Relaxed point defects in Li2O (Pnma)

Each is one defect in a periodic cell, named by the atoms that it adds and removes. Nearby atoms may have rearranged, and its site needn't be the most stable one. Unless it was free, the lattice is the bulk crystal's, which may come from another functional.

Si in place of one O atom (Li64O31Si, atomic moments summing to 1.1 μB), loosely relaxed in r2SCAN:
96
Lattice="5.0542 -6.1787 5.8127 -5.0542 -6.1787 5.8127 5.0542 -6.1787 -5.8127" pbc="T T T"
Li 4.293 -6.964 -3.398
Li 5.821 -8.492 -2.486
O 3.683 -5.409 -2.454
O 3.843 -8.48 -2.264
Li 2.479 -10.078 -1.973
Li 7.49 -10.021 -1.939
Li 2.421 -6.831 -1.936
Li 2.421 -3.986 -1.936
Li 4.852 -7.317 -0.954
Li 4.997 -10.026 -0.933
O 1.308 -11.587 -0.614
O 6.343 -11.586 -0.583
O 6.33 -8.575 -0.562
O 1.275 -8.488 -0.592
O 1.289 -5.408 -0.598
O 1.275 -2.329 -0.591
Li 3.263 -11.587 -0.49
Li 8.283 -11.586 -0.512
Li 3.443 -5.408 -0.461
Li 3.162 -8.533 -0.447
Li 1.8 -10.054 0.411
Li 6.877 -10.052 0.458
Li 1.809 -6.931 0.467
Li 1.809 -3.885 0.468
O 3.756 -10.064 0.572
O 3.725 -7.022 0.631
Li 0.004 -11.588 0.803
Li 5.102 -11.588 0.909
Li 0.083 -8.568 0.931
Li 0.083 -2.247 0.931
Li 5.104 -8.55 0.965
Li 0.171 -5.409 1.066
Li 2.629 -11.585 1.857
Li 7.595 -11.587 1.899
Li 2.597 -8.463 1.91
Li 2.564 -5.408 2.027
Li 7.628 -14.582 2.113
O 1.2 -13.194 2.169
O 1.201 -9.98 2.17
O 6.288 -13.134 2.313
O 6.289 -10.039 2.314
O 1.256 -6.918 2.344
O 1.255 -3.898 2.345
Li 4.36 -13.123 2.423
Li 4.36 -10.051 2.424
Li -0.761 -10.031 2.416
Li -0.703 -6.972 2.457
Li 4.324 -7.019 2.488
Li -0.704 -3.845 2.457
Li 0.573 -11.587 3
Li 0.768 -8.502 3.326
Li 5.765 -14.643 3.394
O 3.844 -11.587 3.415
Li 5.749 -11.587 3.354
Li 5.766 -8.53 3.394
Li 0.703 -5.409 3.407
O 3.795 -14.64 3.48
O -1.211 -8.514 3.548
O 3.796 -8.532 3.48
O -1.245 -5.409 3.473
O 3.85 -5.409 3.453
Li 2.508 -13.103 3.665
Li 2.508 -10.071 3.667
Li -2.575 -6.917 3.841
Li 2.44 -6.974 3.871
Li 4.997 -16.201 4.837
Li 4.997 -6.974 4.836
Li 5.04 -13.197 4.919
Li 5.041 -9.977 4.92
Li -0.202 -9.679 4.858
Li -0.057 -6.972 4.879
Si 1.27 -11.596 5.171
Li 3.242 -14.656 5.331
Li 3.242 -8.518 5.332
O 1.276 -8.423 5.253
Li 3.57 -11.587 5.41
Li -1.892 -8.463 5.366
Li -3.254 -6.942 6.223
O 3.755 -16.235 6.344
Li 1.822 -6.943 6.269
O 3.754 -6.938 6.343
O 3.855 -13.188 6.439
O -1.329 -9.974 6.446
O 3.855 -9.987 6.439
O -1.298 -6.932 6.383
Li 1.911 -13.339 6.476
Li 1.913 -9.835 6.479
Li 0.052 -8.446 6.78
Li -0.071 -11.581 7.087
Li 2.55 -11.588 7.712
Li -2.459 -8.533 7.723
Li 2.573 -14.768 7.927
O 1.234 -13.195 8.237
O 1.231 -9.98 8.238
Li -0.733 -9.975 8.304
Li 0.746 -11.588 9.215

Si in place of one O atom (Li64O31Si, charge +2), loosely relaxed in r2SCAN:
96
Lattice="5.0542 -6.1787 5.8127 -5.0542 -6.1787 5.8127 5.0542 -6.1787 -5.8127" pbc="T T T"
Li 4.256 -6.969 -3.609
O 3.802 -8.496 -2.356
Li 5.768 -8.343 -2.405
O 3.672 -5.411 -2.439
Li 7.564 -10.06 -1.974
Li 2.132 -6.852 -1.959
Li 2.402 -9.92 -1.899
Li 2.311 -4.094 -1.888
Li 4.15 -6.918 -1.589
Li 4.874 -10.237 -1.042
O 1.325 -11.536 -0.583
O 6.383 -11.488 -0.601
O 1.355 -8.464 -0.64
O 1.336 -5.418 -0.644
O 1.281 -2.408 -0.559
Li 8.322 -11.574 -0.508
Li 3.227 -11.562 -0.449
Li 3.311 -8.493 -0.442
Li 3.328 -5.339 -0.419
O 6.536 -8.193 -0.256
O 4.288 -6.837 0.34
Li 1.823 -10.018 0.447
Li 6.943 -9.988 0.461
Li 1.555 -6.945 0.456
Li 1.819 -3.883 0.483
O 3.785 -9.991 0.571
Li 0.075 -11.606 0.842
Li 5.165 -11.57 0.898
Li 0.068 -8.583 0.909
Li 0.141 -2.277 0.943
Li 0.073 -5.352 0.957
Li 5.218 -8.655 1.061
Li 2.522 -11.583 1.898
Li 7.553 -11.598 1.895
Li 2.547 -8.572 2.019
Li 2.571 -5.344 2.041
O 1.191 -13.163 2.088
Li 4.302 -13.125 2.345
O 6.211 -13.128 2.255
O 1.238 -10.058 2.316
O 6.238 -10.076 2.31
O 1.414 -6.946 2.323
Li -0.721 -10.057 2.416
Li 4.285 -10.073 2.439
Li -0.594 -6.96 2.448
Li 4.451 -6.985 2.431
O 1.27 -3.845 2.361
Li -0.655 -3.821 2.46
Li 0.612 -11.7 3.168
Li 5.712 -14.662 3.336
Li 5.645 -11.573 3.305
Li 0.8 -8.488 3.358
O 3.815 -8.526 3.449
Li 0.801 -5.42 3.372
O 3.884 -5.387 3.407
O 3.759 -14.618 3.485
O 3.727 -11.609 3.506
Li 5.73 -8.567 3.471
O -1.137 -8.497 3.544
O -1.148 -5.394 3.523
Li 2.518 -13.127 3.605
Li 2.497 -10.025 3.801
Li 2.627 -6.967 3.807
Li -2.451 -6.913 3.874
Li 4.951 -13.128 4.791
Li -0.196 -9.79 4.775
Li -0.124 -6.951 4.813
Li 5.042 -6.991 4.825
Li 5.032 -16.253 4.851
Li 4.983 -10.052 4.94
O 1.308 -8.6 5.217
Li -1.868 -8.508 5.345
Li 3.258 -8.538 5.349
Li 3.352 -14.605 5.374
Si 0.849 -12.729 5.402
Li 3.319 -11.67 5.438
Li -3.226 -6.954 6.172
Li 1.807 -6.965 6.183
O 3.804 -16.212 6.349
Li 1.817 -10.039 6.335
O 3.733 -6.956 6.262
O -1.287 -6.937 6.326
O 4.067 -13.131 6.419
O 3.75 -10.089 6.434
O -1.271 -10.019 6.413
Li 0.06 -8.452 6.709
Li 2.336 -13.29 6.932
Li 0.05 -11.317 7.141
Li -2.532 -8.51 7.718
Li 2.531 -8.497 7.803
Li 2.644 -11.349 7.873
Li 2.515 -14.902 8.137
O 1.209 -10.018 8.184
Li -0.767 -9.93 8.313
O 1.304 -13.247 8.417
Li 0.786 -11.614 9.252

Si in place of one O atom (Li64O31Si, charge +4), relaxed in r2SCAN:
96
Lattice="5.0542 -6.1787 5.8127 -5.0542 -6.1787 5.8127 5.0542 -6.1787 -5.8127" pbc="T T T"
Li 4.211 -7.078 -3.407
Li 5.822 -8.524 -2.408
O 4.077 -5.409 -2.346
O 3.834 -8.506 -2.22
Li 7.549 -9.959 -1.963
Li 2.451 -10.152 -1.895
Li 2.367 -7.08 -1.808
Li 2.366 -3.734 -1.806
Li 4.837 -7.359 -0.917
Li 4.964 -10.087 -0.835
O 1.392 -5.408 -0.585
O 1.35 -11.586 -0.546
O 6.209 -11.587 -0.475
O 6.356 -8.505 -0.544
O 1.305 -8.424 -0.528
O 1.305 -2.392 -0.528
Li 3.262 -11.587 -0.353
Li 7.964 -11.587 -0.425
Li 3.185 -8.595 -0.379
Li 3.341 -5.408 -0.448
Li 1.724 -10.046 0.527
Li 6.851 -10.015 0.538
Li 1.898 -6.898 0.487
Li 1.899 -3.918 0.488
O 3.818 -6.981 0.632
O 3.696 -13.137 0.76
O 3.696 -10.037 0.76
Li 5.129 -11.59 1.042
Li 5.156 -8.495 1.024
Li 0.129 -8.188 0.99
Li 0.148 -5.408 1.025
Li 0.129 -2.629 0.989
Li 0.062 -11.587 1.19
Li 2.834 -11.589 1.94
Li 2.826 -8.38 1.892
Li 7.63 -11.587 2.035
Li 2.569 -5.41 2.059
O 1.245 -6.994 2.311
O 1.246 -3.822 2.31
O 6.386 -13.141 2.388
O 6.387 -10.032 2.388
Li -0.844 -9.918 2.406
Li 4.443 -13.14 2.524
Li 4.444 -10.035 2.523
Li 4.394 -6.92 2.523
O 1.151 -12.894 2.579
O 1.151 -10.281 2.579
Li -0.721 -6.925 2.567
Li -0.721 -3.891 2.567
Li 5.837 -14.677 3.357
Li 5.853 -11.587 3.414
Li 0.768 -8.473 3.404
Li 5.837 -8.497 3.355
Li 0.733 -5.408 3.453
O 3.783 -5.408 3.547
O 3.881 -14.692 3.552
Si 0.724 -11.586 3.581
O 3.893 -11.587 3.567
O -1.22 -8.489 3.592
O 3.881 -8.483 3.553
O -1.231 -5.409 3.583
Li 2.657 -13.234 3.849
Li 2.657 -9.941 3.849
Li 2.493 -7.037 3.852
Li -2.604 -6.843 3.919
Li 4.951 -15.76 4.883
Li 5.037 -13.084 4.895
Li 5.037 -10.09 4.895
Li -0.215 -9.635 4.896
Li 4.949 -7.417 4.883
Li -0.091 -6.909 4.976
Li 4.643 -17.768 5.158
O 1.303 -8.49 5.268
Li 3.403 -11.587 5.39
Li -1.869 -8.4 5.434
Li 3.213 -14.678 5.464
Li 3.213 -8.497 5.464
O 3.836 -16.303 6.34
Li 1.798 -13.192 6.326
Li 1.799 -9.982 6.326
Li 1.798 -6.98 6.35
Li -3.331 -6.95 6.339
O 3.836 -6.872 6.341
O 3.733 -13.105 6.443
O 3.734 -10.07 6.443
O -1.235 -10.013 6.445
Li -0.048 -11.587 6.827
Li 0.103 -8.499 6.836
Li -2.229 -8.614 7.704
Li 2.683 -11.588 7.801
Li 2.579 -14.563 7.9
Li 2.579 -8.61 7.9
O 1.259 -13.112 8.146
O 1.259 -10.06 8.146
Li -0.66 -10.074 8.334
Li 0.788 -11.586 9.167

Si in place of one O atom (Li64O31Si, charge +1, atomic moments summing to 0.5 μB), loosely relaxed in r2SCAN:
96
Lattice="5.0542 -6.1787 5.8127 -5.0542 -6.1787 5.8127 5.0542 -6.1787 -5.8127" pbc="T T T"
Li 4.261 -6.988 -3.462
Li 5.841 -8.405 -2.443
O 3.687 -5.486 -2.405
O 3.87 -8.509 -2.241
Li 7.622 -10.139 -2.031
Li 2.403 -9.986 -1.895
Li 2.332 -6.901 -1.937
Li 2.378 -4.074 -1.895
Li 4.519 -7.048 -1.198
Li 4.769 -10.232 -1.062
O 1.282 -11.598 -0.612
O 6.331 -11.504 -0.589
O 1.308 -8.519 -0.633
O 1.293 -5.408 -0.603
O 1.278 -2.358 -0.575
Li 3.191 -11.642 -0.497
Li 8.271 -11.577 -0.481
Li 3.212 -8.547 -0.378
Li 3.313 -5.4 -0.403
Li 1.79 -10.065 0.416
O 3.745 -10.101 0.533
Li 6.835 -10.09 0.525
Li 1.762 -6.972 0.491
Li 1.798 -3.891 0.496
O 3.686 -6.972 0.646
Li 0.045 -11.631 0.832
Li 5.049 -11.599 0.87
Li 0.077 -8.59 0.915
Li 5.259 -8.044 0.905
Li 0.105 -2.248 0.939
Li 0.179 -5.432 1.057
Li 7.56 -11.67 1.945
Li 2.616 -11.557 1.854
Li 2.592 -8.483 1.962
Li 2.593 -5.487 2.01
O 1.18 -13.179 2.145
O 1.185 -10.028 2.197
O 6.278 -13.17 2.307
O 6.309 -10.088 2.335
Li 4.385 -10.005 2.343
Li 4.371 -13.146 2.374
Li -0.78 -10.071 2.402
O 1.296 -6.951 2.396
O 1.281 -3.876 2.387
Li -0.647 -6.988 2.467
Li 4.301 -7.025 2.55
Li -0.631 -3.816 2.472
Li 0.58 -11.61 3.043
Li 5.708 -11.592 3.333
Li 0.762 -8.55 3.336
Li 5.738 -14.672 3.355
O 3.837 -11.603 3.382
Li 5.742 -8.578 3.416
Li 0.759 -5.426 3.398
O 3.777 -14.672 3.466
O 3.793 -8.561 3.514
O -1.199 -8.543 3.543
O -1.217 -5.406 3.492
O 3.864 -5.409 3.46
Li 2.568 -13.123 3.578
Li 2.521 -10.132 3.716
Li -2.567 -6.971 3.818
Li 2.463 -7.039 3.902
Li 4.962 -16.222 4.832
Li -0.19 -9.885 4.815
Li -0.111 -7.032 4.818
Li 5.002 -6.98 4.845
Li 5.106 -13.192 4.885
Li 5.034 -9.965 4.931
O 1.368 -13.837 5.199
Si 1.304 -12.001 5.242
O 1.279 -8.534 5.229
Li 3.279 -14.535 5.318
Li -1.876 -8.518 5.345
Li 3.634 -11.593 5.401
Li 3.243 -8.538 5.363
Li -3.237 -6.972 6.213
O 3.678 -16.156 6.328
O -1.287 -6.972 6.35
Li 1.776 -6.969 6.253
O 3.719 -6.934 6.332
O 4.056 -13.156 6.435
O -1.313 -10.012 6.436
Li 1.866 -9.952 6.379
O 3.838 -9.996 6.479
Li 0.037 -8.502 6.716
Li 2.274 -13.183 6.783
Li -0.112 -11.539 7.064
Li -2.462 -8.564 7.707
Li 2.67 -11.306 7.768
Li 2.577 -8.484 7.87
Li 2.555 -14.906 8.009
O 1.239 -10.006 8.202
O 1.211 -13.275 8.258
Li -0.711 -9.985 8.284
Li 0.77 -11.62 9.196

Si in place of one O atom (Li64O31Si, charge +3, atomic moments summing to 0.5 μB), loosely relaxed in r2SCAN:
96
Lattice="5.0542 -6.1787 5.8127 -5.0542 -6.1787 5.8127 5.0542 -6.1787 -5.8127" pbc="T T T"
Li 4.349 -6.913 -3.305
Li 5.703 -8.584 -2.491
O 3.79 -8.483 -2.306
O 3.905 -5.405 -2.233
Li 7.469 -10.15 -2.036
Li 2.43 -10.047 -1.957
Li 2.408 -6.848 -1.879
Li 2.408 -3.969 -1.878
Li 4.931 -10.047 -0.961
Li 4.819 -7.154 -1.018
O 1.248 -11.586 -0.553
O 6.321 -11.584 -0.63
O 1.246 -8.538 -0.573
O 6.271 -8.508 -0.625
O 1.436 -5.405 -0.571
O 1.246 -2.275 -0.568
Li 3.216 -11.585 -0.467
Li 3.17 -8.544 -0.473
Li 8.286 -11.585 -0.44
Li 3.348 -5.406 -0.399
Li 1.796 -6.994 0.4
Li 1.802 -3.819 0.403
Li 1.845 -10.101 0.468
Li 6.78 -10.077 0.451
O 3.758 -10.055 0.596
O 3.771 -6.986 0.617
Li 5.068 -11.587 0.891
Li 5.002 -8.579 0.906
Li 0.066 -11.58 0.959
Li 0.24 -8.726 1.05
Li 0.245 -2.091 1.055
Li 0.518 -5.4 1.289
Li 2.649 -8.429 1.892
Li 2.733 -5.417 1.868
Li 7.679 -11.585 1.962
Li 7.662 -14.38 2.056
Li 2.585 -11.584 2.079
O 1.134 -6.922 2.225
O 1.132 -3.884 2.226
O 1.218 -13.176 2.295
O 6.275 -13.112 2.346
O 6.276 -10.059 2.349
O 1.216 -9.991 2.291
Li -0.858 -6.941 2.388
Li -0.86 -3.869 2.39
Li 4.329 -13.126 2.459
Li -0.712 -10.073 2.508
Li 4.33 -10.047 2.461
Li 4.365 -6.971 2.487
Li 5.834 -14.713 3.315
Li 0.769 -11.582 3.325
Li 5.815 -11.586 3.327
Li 5.829 -8.459 3.324
Li 0.649 -8.404 3.317
O -1.292 -5.406 3.446
Li 0.635 -5.406 3.406
O 3.802 -14.71 3.504
O -1.262 -8.504 3.509
O 3.805 -8.464 3.504
O 3.785 -5.409 3.478
O 3.887 -11.587 3.621
Li 2.353 -13.476 3.785
Li 2.35 -9.69 3.783
Li 2.418 -6.846 3.778
Li -2.621 -6.945 3.859
Li 4.833 -13.61 4.72
Li 4.841 -9.574 4.725
Li -0.234 -9.837 4.792
Li -0.126 -6.948 4.847
Li 4.979 -16.226 4.903
Li 4.981 -6.946 4.911
Li 4.76 -11.594 5.236
O 1.222 -8.485 5.186
Si 2.598 -11.583 5.301
Li -1.885 -8.448 5.341
Li 3.127 -14.766 5.359
Li 3.134 -8.407 5.356
O 3.529 -12.9 5.985
O 3.536 -10.274 5.991
Li -3.209 -6.89 6.284
Li 1.723 -6.915 6.258
O -1.281 -10.006 6.428
O -1.295 -6.937 6.407
O 3.711 -16.176 6.476
Li 1.654 -13.357 6.453
Li 1.661 -9.809 6.457
O 3.71 -6.996 6.478
Li -0.052 -8.416 6.717
Li 0.102 -11.573 6.909
Li -2.411 -8.564 7.709
Li 2.592 -14.948 7.88
Li 2.374 -11.587 7.877
O 1.236 -13.132 8.207
O 1.227 -10.049 8.205
Li -0.696 -10.023 8.301
Li 0.671 -11.589 9.27

As in place of one O atom (AsLi64O31, charge +3), loosely relaxed in r2SCAN:
96
Lattice="5.0542 -6.1787 5.8127 -5.0542 -6.1787 5.8127 5.0542 -6.1787 -5.8127" pbc="T T T"
Li 4.449 -6.86 -3.269
Li 5.822 -8.485 -2.42
O 3.831 -8.434 -2.295
O 3.996 -5.4 -2.148
Li 7.38 -10.24 -1.987
Li 2.364 -10.056 -1.904
Li 2.408 -6.885 -1.856
Li 2.411 -3.965 -1.863
Li 4.936 -9.985 -0.993
Li 4.78 -7.114 -0.997
O 6.341 -11.587 -0.669
Li 3.245 -11.592 -0.554
O 1.272 -8.53 -0.564
O 1.231 -5.409 -0.604
O 1.252 -2.283 -0.553
O 1.28 -11.585 -0.546
Li 3.16 -8.528 -0.476
O 6.222 -8.485 -0.54
Li 8.322 -11.583 -0.424
Li 3.292 -5.413 -0.356
Li 1.865 -10.083 0.45
Li 1.75 -6.969 0.436
Li 1.747 -3.845 0.44
O 3.774 -10.06 0.521
Li 6.774 -10.066 0.451
O 3.703 -6.979 0.634
Li 5.04 -11.589 0.836
Li 0.106 -11.545 0.912
Li 4.911 -8.515 0.855
Li 0.274 -8.733 1.09
Li 0.261 -2.101 1.108
Li 0.268 -5.399 1.157
Li 2.768 -11.643 1.738
Li 2.61 -8.434 1.949
Li 2.631 -5.396 1.893
Li 7.857 -14.203 2.024
Li 7.7 -11.587 1.959
O 1.093 -6.945 2.246
O 1.288 -13.153 2.29
Li 4.484 -13.153 2.342
O 6.39 -13.131 2.333
O 6.391 -10.065 2.339
O 1.261 -10.012 2.263
Li 4.488 -10.038 2.331
O 1.094 -3.872 2.251
Li -0.648 -10.097 2.54
Li -0.834 -6.989 2.475
Li 4.303 -6.993 2.522
Li -0.854 -3.83 2.464
Li 0.875 -11.57 3.235
O 3.982 -11.594 3.16
Li 5.868 -14.695 3.294
Li 5.833 -11.594 3.257
Li 5.849 -8.496 3.306
Li 0.776 -8.516 3.394
O -1.316 -5.413 3.424
Li 0.575 -5.41 3.358
O 3.847 -14.631 3.504
Li 2.71 -10.133 3.537
O 3.836 -8.551 3.497
O -1.232 -8.542 3.539
O 3.718 -5.417 3.484
Li 2.715 -13.056 3.626
Li 2.338 -6.75 3.81
Li -2.666 -6.971 3.895
Li 4.928 -13.576 4.787
Li -0.268 -9.89 4.826
Li 4.909 -9.585 4.807
Li -0.138 -7.033 4.818
Li 4.979 -16.13 4.882
Li 4.437 -11.582 4.932
Li 4.966 -7.029 4.918
Li 3.051 -8.477 5.25
Li 3.064 -14.702 5.26
Li -1.917 -8.48 5.347
O 1.161 -8.522 5.294
As 2.211 -11.52 5.558
O 3.451 -12.886 6.013
O 3.489 -10.229 6.113
Li -3.22 -6.918 6.254
O -1.296 -6.945 6.342
Li 1.707 -6.924 6.255
O 3.743 -16.142 6.462
O -1.358 -10.027 6.456
O 3.746 -6.998 6.472
Li 1.68 -13.495 6.62
Li 1.698 -9.6 6.719
Li -0.172 -8.489 6.665
Li 0.069 -11.541 7.073
Li -2.45 -8.533 7.783
Li 2.731 -15.068 7.858
Li 2.303 -11.596 8.012
O 1.16 -13.107 8.286
O 1.118 -10.117 8.319
Li -0.771 -10.007 8.362
Li 0.581 -11.608 9.351

As in place of one O atom (AsLi64O31, charge +2, atomic moments summing to 0.7 μB), loosely relaxed in r2SCAN:
96
Lattice="5.0542 -6.1787 5.8127 -5.0542 -6.1787 5.8127 5.0542 -6.1787 -5.8127" pbc="T T T"
Li 4.429 -6.949 -3.293
Li 5.828 -8.532 -2.464
O 3.813 -8.458 -2.255
Li 2.443 -10.076 -2.031
Li 7.461 -10.089 -1.96
Li 2.264 -7.086 -1.764
Li 2.264 -3.728 -1.762
Li 4.979 -10.049 -0.949
Li 4.731 -7.378 -0.932
O 1.282 -11.585 -0.602
O 6.346 -11.585 -0.597
O 1.263 -8.493 -0.617
O 6.294 -8.543 -0.564
O 1.381 -5.407 -0.622
O 1.263 -2.321 -0.617
Li 3.245 -11.586 -0.548
Li 8.252 -11.586 -0.489
Li 3.143 -8.612 -0.398
Li 3.355 -5.407 -0.296
Li 1.795 -10.073 0.42
Li 6.832 -10.038 0.46
Li 1.776 -6.945 0.491
Li 1.777 -3.869 0.492
O 3.793 -10.1 0.588
Li -0.065 -11.586 0.711
O 3.679 -7.069 0.652
Li 5.124 -11.586 0.873
Li 0.136 -8.574 0.975
Li 5.055 -8.511 0.965
Li 0.125 -5.408 0.995
Li 0.135 -2.239 0.975
Li 2.984 -11.586 1.685
Li 7.545 -11.585 1.845
Li 2.61 -8.431 1.933
Li 7.735 -14.469 2.025
Li 2.51 -5.407 2.029
O 1.261 -13.282 2.182
O 1.262 -9.89 2.182
O 1.198 -6.915 2.325
O 1.199 -3.9 2.326
Li 4.439 -13.136 2.438
O 6.367 -13.116 2.365
O 6.367 -10.054 2.367
Li 4.439 -10.035 2.438
Li -0.741 -6.97 2.428
Li -0.741 -3.846 2.429
Li -0.625 -10.044 2.52
Li 4.284 -6.986 2.492
Li 1.017 -11.586 2.721
Li 5.779 -14.714 3.328
Li 0.775 -8.462 3.349
Li 5.779 -8.458 3.328
O 3.889 -11.586 3.379
Li 5.796 -11.586 3.39
Li 0.65 -5.408 3.37
O 3.83 -14.658 3.513
O 3.83 -8.512 3.513
O -1.272 -5.409 3.458
O 3.794 -5.408 3.487
Li 2.58 -13.144 3.631
Li 2.582 -10.027 3.631
O -1.24 -8.535 3.559
Li -2.611 -6.919 3.782
O -0.548 -11.587 3.903
Li 2.409 -6.906 3.851
Li 4.957 -16.15 4.843
Li 4.956 -7.022 4.842
Li 4.967 -13.28 4.87
As 1.004 -11.585 4.945
Li 4.969 -9.894 4.872
Li -0.323 -9.616 4.881
Li -0.076 -6.946 4.864
O 1.241 -8.451 5.249
Li 3.206 -14.675 5.344
Li 3.539 -11.585 5.263
Li 3.207 -8.498 5.345
Li -1.911 -8.381 5.415
Li -3.26 -6.92 6.232
Li 1.778 -6.955 6.271
Li 1.831 -13.347 6.434
O 3.73 -13.117 6.374
O 3.731 -10.055 6.376
Li 1.832 -9.825 6.436
O -1.261 -6.893 6.401
O 3.739 -16.244 6.459
O -1.375 -9.924 6.467
O 3.739 -6.928 6.458
Li 0.002 -8.481 6.779
Li 0.032 -11.582 7.13
Li 2.612 -11.587 7.728
Li -2.445 -8.563 7.747
Li 2.68 -14.88 7.839
O 1.188 -13.114 8.152
O 1.187 -10.058 8.154
Li -0.772 -10.007 8.307
Li 0.704 -11.587 9.242
